Relaxed surfaces of CrTe (F-43m)

Miller indices refer to the conventional cell with roughly a = 6.3 Å. A slab's termination, or an adsorbate's site, needn't be the most stable one. Unless it was free, the lattice is the bulk crystal's, which may come from another functional.

A (100) slab (10 Cr and 10 Te atoms, net moment 40 μB), relaxed in r2SCAN:
20
Lattice="6.2435 0 0 0 6.2435 0 0 0 29.8887" pbc="T T F"
Te 1.552 1.542 8.608
Te 4.692 4.702 8.608
Cr 0 0 10.089
Cr 3.122 0 10.113
Cr 0 3.122 10.091
Te 4.65 1.605 11.747
Te 1.594 4.638 11.747
Cr 0 0 13.298
Cr 3.122 3.122 13.483
Te 1.48 1.561 14.944
Te 4.763 4.683 14.944
Cr 3.122 0 16.405
Cr 0 3.122 16.591
Te 4.65 1.516 18.142
Te 1.594 4.727 18.142
Cr 0 0 19.798
Cr 0 3.122 19.8
Cr 3.122 3.122 19.776
Te 1.552 1.58 21.281
Te 4.692 4.664 21.281

A (100) slab (5 Cr and 5 Te atoms, net moment 20 μB), relaxed in r2SCAN with the first 4 atoms held:
10
Lattice="4.4148 0 0 0 4.4148 0 0 0 28.3279" pbc="T T F"
Cr 0 0 11.823
Te 0 2.207 13.383
Cr 2.207 2.207 14.944
Te 2.207 0 16.505
Te 0 2.207 7.376
Cr 2.207 2.207 8.701
Te 2.207 0 10.245
Cr 0 0 18.075
Te 0 2.207 19.681
Cr 2.207 2.207 21.104

A (110) slab (7 Cr and 7 Te atoms, net moment 28 μB), relaxed in r2SCAN:
14
Lattice="4.4148 0 0 0 6.2435 0 0 0 27.5245" pbc="T T F"
Te 2.207 1.386 7.272
Cr 0 1.044 8.849
Cr 2.207 3.129 9.221
Te 0 4.618 9.417
Te 2.207 1.405 11.34
Cr 0 6.037 11.739
Cr 2.207 2.692 13.762
Te 0 4.28 13.762
Cr 0 6.037 15.785
Te 2.207 1.405 16.184
Te 0 4.618 18.107
Cr 2.207 3.129 18.303
Cr 0 1.044 18.675
Te 2.207 1.386 20.253

A (331) slab (8 Cr and 8 Te atoms, net moment 32 μB), relaxed in r2SCAN with the first 8 atoms held:
16
Lattice="4.4148 0 0 2.2074 9.6219 0 0 0 24.6646" pbc="T T F"
Te 2.207 8.609 10.005
Cr 4.415 7.09 10.363
Te 2.207 2.532 11.437
Cr 4.415 1.013 11.795
Te 4.415 6.077 12.869
Cr 2.207 4.558 13.228
Te 0 0 14.302
Cr 4.415 8.103 14.66
Te 2.207 1.522 7.235
Te 4.415 4.994 8.666
Cr 4.415 1.457 8.763
Cr 2.207 3.563 8.897
Cr 4.415 2.749 14.322
Te 2.207 3.539 15.75
Cr 2.207 6.273 15.777
Te 4.415 7.049 17.093
